Relaxed structures: Zn(0001) on LiNbO3(11−20) (lithium niobate structure)

The metal film is strained to fit the substrate, and the learned potential PET-MAD placed it. DFT then relaxed the substrate's upper half and the film's two nearest planes, with the rest of the film rigid.

The substrate's slab alone (16 Li, 16 Nb and 48 O atoms), relaxed in r2SCAN+rVV10:
80
Lattice="-6.9799 5.4546 0 -8.0101 -5.4546 0 0 0 30.5209" pbc="T T F"
O -12.128 1.416 5.5
O -4.633 1.416 5.5
O -9.131 -0.36 5.589
O -1.636 -0.36 5.589
O -7.332 -2.372 5.725
O -6.816 3.083 5.725
Li -7.872 -4.988 6.167
Li -10.997 0.106 6.216
Li -3.502 0.106 6.216
Li -7.357 0.466 6.167
Nb -5.532 -2.584 6.416
Nb -5.017 2.871 6.416
O -11.084 -1.994 6.51
O -3.589 -1.994 6.51
Nb -9.098 -1.905 6.497
Nb -8.583 3.549 6.497
O -13.32 -0.501 7.259
O -5.825 -0.501 7.259
O -8.891 -3.874 7.388
O -8.376 1.581 7.388
O -5.934 -3.222 8.112
O -8.597 -1.205 8.132
O -5.419 2.232 8.112
O -8.082 4.25 8.132
O -10.86 0.577 8.302
O -3.365 0.577 8.302
Nb -12.874 0.254 8.887
Nb -5.379 0.254 8.887
Nb -9.072 0.672 8.903
Nb -1.577 0.672 8.903
Li -7.661 -2.682 9.07
Li -7.146 2.773 9.07
Li -4.112 -2.791 9.195
Li -3.597 2.664 9.195
O -7.602 -4.854 9.646
O -7.087 0.601 9.646
O -9.742 -3.182 9.888
O -9.227 2.273 9.888
O -12.328 -1.161 9.973
O -4.833 -1.161 9.973
O -9.522 -0.453 10.605
O -2.025 -0.452 10.607
O -12.096 1.546 10.591
O -4.602 1.546 10.591
O -7.315 -2.104 10.94
O -6.799 3.35 10.941
Li -11.356 -0.076 11.332
Li -3.859 -0.073 11.334
Li -14.853 0.06 11.469
Li -7.358 0.06 11.468
Nb -9.313 -2.042 11.611
Nb -8.798 3.414 11.613
Nb -5.604 -2.479 11.681
Nb -5.089 2.975 11.683
O -11.105 -2.157 12.235
O -3.609 -2.156 12.232
O -8.843 -3.918 12.388
O -13.132 -0.484 12.444
O -5.635 -0.485 12.443
O -8.329 1.535 12.388
O -8.659 -1.114 13.121
O -8.143 4.339 13.125
O -6.077 -3.212 13.315
O -5.564 2.239 13.317
Nb -8.819 0.845 14.03
O -3.303 0.781 14.044
Nb -1.323 0.853 14.033
Nb -12.749 0.168 14.139
Nb -5.25 0.165 14.137
O -10.797 0.782 14.051
Li -11.191 -2.581 14.339
Li -7.575 -2.107 14.39
Li -10.665 2.872 14.359
Li -7.084 3.316 14.392
O -14.573 0.28 14.806
O -7.079 0.26 14.801
O -9.32 -3.06 14.947
O -8.787 2.385 14.952
O -12.313 -1.27 15.056
O -4.81 -1.27 15.057

The substrate's slab alone (16 Li, 16 Nb and 48 O atoms), relaxed in r2SCAN+rVV10:
80
Lattice="-6.9799 5.4546 0 -8.0101 -5.4546 0 0 0 30.5209" pbc="T T F"
O -12.128 1.416 5.5
O -4.633 1.416 5.5
O -9.131 -0.36 5.589
O -1.636 -0.36 5.589
O -7.332 -2.372 5.725
O -6.816 3.083 5.725
Li -7.872 -4.988 6.167
Li -10.997 0.106 6.216
Li -3.502 0.106 6.216
Li -7.357 0.466 6.167
Nb -5.532 -2.584 6.416
Nb -5.017 2.871 6.416
O -11.084 -1.994 6.51
O -3.589 -1.994 6.51
Nb -9.098 -1.905 6.497
Nb -8.583 3.549 6.497
O -13.32 -0.501 7.259
O -5.825 -0.501 7.259
O -8.891 -3.874 7.388
O -8.376 1.581 7.388
O -5.934 -3.222 8.112
O -8.597 -1.205 8.132
O -5.419 2.232 8.112
O -8.082 4.25 8.132
O -10.86 0.577 8.302
O -3.365 0.577 8.302
Nb -12.874 0.254 8.887
Nb -5.379 0.254 8.887
Nb -9.072 0.672 8.903
Nb -1.577 0.672 8.903
Li -7.661 -2.682 9.07
Li -7.146 2.773 9.07
Li -4.112 -2.791 9.195
Li -3.597 2.664 9.195
O -7.602 -4.854 9.646
O -7.087 0.601 9.646
O -9.742 -3.182 9.888
O -9.227 2.273 9.888
O -12.328 -1.161 9.973
O -4.833 -1.161 9.973
O -9.523 -0.451 10.606
O -2.028 -0.451 10.606
O -12.094 1.546 10.588
O -4.599 1.546 10.588
O -7.318 -2.108 10.934
O -6.803 3.346 10.934
Li -11.361 -0.075 11.334
Li -3.866 -0.075 11.334
Li -14.862 0.057 11.469
Li -7.367 0.057 11.469
Nb -9.32 -2.042 11.612
Nb -8.805 3.413 11.612
Nb -5.61 -2.478 11.676
Nb -5.095 2.976 11.676
O -11.109 -2.153 12.232
O -3.614 -2.153 12.232
O -8.85 -3.921 12.389
O -13.142 -0.487 12.44
O -5.647 -0.487 12.44
O -8.335 1.534 12.389
O -8.651 -1.119 13.12
O -8.136 4.336 13.12
O -6.08 -3.216 13.31
O -5.565 2.238 13.31
O -10.808 0.769 14.044
Nb -8.829 0.846 14.03
O -3.313 0.769 14.044
Nb -1.334 0.846 14.03
Nb -12.757 0.163 14.135
Nb -5.262 0.163 14.135
Li -11.216 -2.595 14.345
Li -10.701 2.86 14.345
Li -7.61 -2.171 14.377
Li -7.095 3.284 14.377
O -7.598 -5.156 14.804
O -7.083 0.298 14.804
O -9.334 -3.063 14.941
O -8.819 2.392 14.941
O -12.337 -1.278 15.057
O -4.842 -1.278 15.057

The strained film alone (56 Zn atoms), relaxed in r2SCAN+rVV10:
56
Lattice="-6.9799 5.4546 0 -8.0101 -5.4546 0 0 0 30.5209" pbc="T T F"
Zn -8.898 -4.557 17.286
Zn -4.468 -2.999 17.286
Zn -7.108 -2.609 17.286
Zn -9.748 -2.219 17.286
Zn -12.388 -1.83 17.286
Zn -2.678 -1.051 17.286
Zn -5.318 -0.661 17.286
Zn -7.958 -0.271 17.286
Zn -10.598 0.118 17.286
Zn -13.238 0.508 17.286
Zn -3.528 1.287 17.286
Zn -6.168 1.677 17.286
Zn -8.808 2.066 17.286
Zn -7.018 4.014 17.286
Zn -5.951 -3.514 19.685
Zn -8.591 -3.125 19.685
Zn -11.231 -2.735 19.685
Zn -4.161 -1.566 19.685
Zn -6.801 -1.177 19.685
Zn -9.441 -0.787 19.685
Zn -12.081 -0.397 19.685
Zn -14.721 -0.008 19.685
Zn -2.37 0.382 19.685
Zn -5.011 0.772 19.685
Zn -7.65 1.161 19.685
Zn -10.29 1.551 19.685
Zn -5.861 3.109 19.685
Zn -8.501 3.499 19.685
Zn -8.89 -4.549 22.006
Zn -4.46 -2.991 22.006
Zn -7.1 -2.601 22.006
Zn -9.74 -2.212 22.006
Zn -12.38 -1.822 22.006
Zn -2.67 -1.043 22.006
Zn -5.31 -0.653 22.006
Zn -7.95 -0.264 22.006
Zn -10.59 0.126 22.006
Zn -13.23 0.516 22.006
Zn -3.52 1.295 22.006
Zn -6.16 1.684 22.006
Zn -8.8 2.074 22.006
Zn -7.01 4.022 22.006
Zn -5.937 -3.51 24.376
Zn -8.577 -3.121 24.376
Zn -11.217 -2.731 24.376
Zn -4.146 -1.562 24.376
Zn -6.787 -1.173 24.376
Zn -9.427 -0.783 24.376
Zn -12.066 -0.394 24.376
Zn -14.707 -0.004 24.376
Zn -2.357 0.386 24.376
Zn -4.997 0.775 24.376
Zn -7.637 1.165 24.376
Zn -10.277 1.554 24.376
Zn -5.846 3.113 24.376
Zn -8.486 3.502 24.376
